Relaxed surfaces of Zr6Rh7Ga16 (Fm-3m)

Miller indices refer to the conventional cell with roughly a = 12.4 Å. A slab's termination, or an adsorbate's site, needn't be the most stable one. Unless it was free, the lattice is the bulk crystal's, which may come from another functional.

A (111) slab with H added as an adsorbate (Ga32HRh14Zr12), relaxed in RPBE with the first 29 atoms held:
59
Lattice="8.8396 0 0 -4.4198 7.6553 0 0 0 28.1259" pbc="T T F"
Ga 2.101 1.213 6.391
Ga 6.738 1.213 6.391
Ga 4.42 5.229 6.391
Ga 0 5.104 6.634
Ga 4.42 2.552 7.187
Rh -2.194 3.837 7.157
Rh 2.194 3.837 7.157
Rh 0 7.637 7.157
Rh 0 0 7.3
Ga 0 2.536 7.977
Ga -2.223 6.387 7.977
Ga 2.223 6.387 7.977
Zr 2.695 1.556 9.348
Zr 6.145 1.556 9.348
Zr 4.42 4.543 9.348
Ga -1.655 4.148 9.613
Ga 1.655 4.148 9.613
Ga 0 7.014 9.613
Ga 0 0 9.787
Rh 0 2.552 10.743
Rh -2.21 6.379 10.743
Rh 2.21 6.379 10.743
Ga 0 5.104 11.699
Ga 1.663 0.96 11.869
Ga 7.177 0.96 11.869
Ga 4.42 5.736 11.869
Zr 4.42 0.55 12.158
Zr 2.686 3.553 12.158
Zr 6.153 3.553 12.158
Ga 0.002 2.589 13.485
Ga -2.193 6.37 13.456
Ga 2.178 6.359 13.485
Ga 4.424 2.549 14.119
Rh -0.04 5.127 14.284
Rh 2.202 1.289 14.359
Rh 6.647 1.266 14.383
Rh 4.404 5.103 14.359
Ga -4.401 7.644 14.655
Ga -2.127 3.848 15.248
Ga 2.117 3.881 15.248
Ga 0.024 7.573 15.248
Zr -2.568 6.586 16.523
Zr 0.005 1.974 16.632
Zr 2.713 6.664 16.632
Ga 2.82 1.601 16.794
Ga 6.025 1.625 16.812
Ga 4.443 4.412 16.794
Ga 0.021 5.091 17.046
Rh 4.438 0 18.049
Rh -2.2 3.812 18.049
Rh 2.211 3.827 18.003
Ga 4.39 2.569 18.943
Zr 1.578 0.924 19.137
Zr 4.409 5.827 19.137
Zr 7.084 1.013 19.252
Ga 0.008 3.291 19.273
Ga -1.591 6.022 19.262
Ga 1.573 6.003 19.273
H 8.777 0.036 20.115

A (111) slab with OH added as an adsorbate (Ga32HORh14Zr12), relaxed in RPBE with the first 29 atoms held:
60
Lattice="8.8396 0 0 -4.4198 7.6553 0 0 0 28.1259" pbc="T T F"
Ga 2.101 1.213 6.391
Ga 6.738 1.213 6.391
Ga 4.42 5.229 6.391
Ga 0 5.104 6.634
Ga 4.42 2.552 7.187
Rh -2.194 3.837 7.157
Rh 2.194 3.837 7.157
Rh 0 7.637 7.157
Rh 0 0 7.3
Ga 0 2.536 7.977
Ga -2.223 6.387 7.977
Ga 2.223 6.387 7.977
Zr 2.695 1.556 9.348
Zr 6.145 1.556 9.348
Zr 4.42 4.543 9.348
Ga -1.655 4.148 9.613
Ga 1.655 4.148 9.613
Ga 0 7.014 9.613
Ga 0 0 9.787
Rh 0 2.552 10.743
Rh -2.21 6.379 10.743
Rh 2.21 6.379 10.743
Ga 0 5.104 11.699
Ga 1.663 0.96 11.869
Ga 7.177 0.96 11.869
Ga 4.42 5.736 11.869
Zr 4.42 0.55 12.158
Zr 2.686 3.553 12.158
Zr 6.153 3.553 12.158
Ga 0 2.578 13.476
Ga -2.189 6.368 13.475
Ga 2.187 6.367 13.478
Ga 4.42 2.553 14.115
Rh -0.004 5.104 14.277
Rh 2.202 1.273 14.372
Rh 6.637 1.271 14.374
Rh 4.42 5.115 14.374
Ga 0.001 0.003 14.66
Ga -2.13 3.876 15.243
Ga 2.127 3.879 15.241
Ga 0.001 7.561 15.244
Zr -0.002 1.994 16.642
Zr -2.695 6.662 16.641
Zr 2.708 6.671 16.653
Ga 2.82 1.632 16.787
Ga 6.016 1.634 16.79
Ga 4.42 4.4 16.788
Ga -0.001 5.107 16.988
Rh 4.419 0.015 18.032
Rh 2.218 3.827 18.029
Rh 6.616 3.824 18.037
Ga 4.413 2.554 18.95
Zr 1.693 0.984 19.18
Zr 7.126 0.994 19.192
Ga -0.001 3.334 19.218
Zr 4.419 5.683 19.189
Ga -1.538 5.994 19.22
Ga 1.531 5.991 19.217
O 8.83 0 20.354
H 0.002 0.001 21.325
